Relaxed crystal structures

HfAl7 (Fm-3m), relaxed in r2SCAN:
{"group": "Fm-3m", "cell": {"a": 8.097}, "sites": [["Hf", "4a", 0, 0, 0], ["Al", "4b", 0.5, 0.5, 0.5], ["Al", "24d", 0, 0.25, 0.25]]}

HfCoAl2 (Cmcm), relaxed in r2SCAN:
{"group": "Cmcm", "cell": {"a": 3.959, "b": 9.306, "c": 6.597}, "sites": [["Hf", "4c", 0, 0.0681, 0.25], ["Co", "4c", 0, 0.7905, 0.25], ["Al", "8f", 0, 0.3538, 0.052]]}

Hf2Al3 (Fdd2), relaxed in r2SCAN:
{"group": "Fdd2", "cell": {"a": 9.488, "b": 13.755, "c": 5.488}, "sites": [["Hf", "16b", 0.0664, 0.1971, 0], ["Al", "8a", 0, 0, 0.1352], ["Al", "16b", 0.0681, 0.1149, 0.5084]]}

Hf2Al3 (Fdd2), relaxed in PBEsol:
{"group": "Fdd2", "cell": {"a": 9.472, "b": 13.679, "c": 5.477}, "sites": [["Hf", "16b", 0.0643, 0.1971, 0], ["Al", "8a", 0, 0, 0.1282], ["Al", "16b", 0.0669, 0.1136, 0.5098]]}

HfCu2Al5 (I4/mmm), relaxed in r2SCAN:
{"group": "I4/mmm", "cell": {"a": 4.05, "c": 14.452}, "sites": [["Hf", "2a", 0, 0, 0], ["Cu", "4e", 0, 0, 0.2447], ["Al", "2b", 0, 0, 0.5], ["Al", "8g", 0, 0.5, 0.143]]}

Hf2CuAl3 (R-3m), relaxed in r2SCAN:
{"group": "R-3m", "cell": {"a": 5.238, "c": 12.393}, "sites": [["Hf", "6c", 0, 0, 0.3753], ["Cu", "3a", 0, 0, 0], ["Al", "9d", 0.5, 0, 0.5]]}
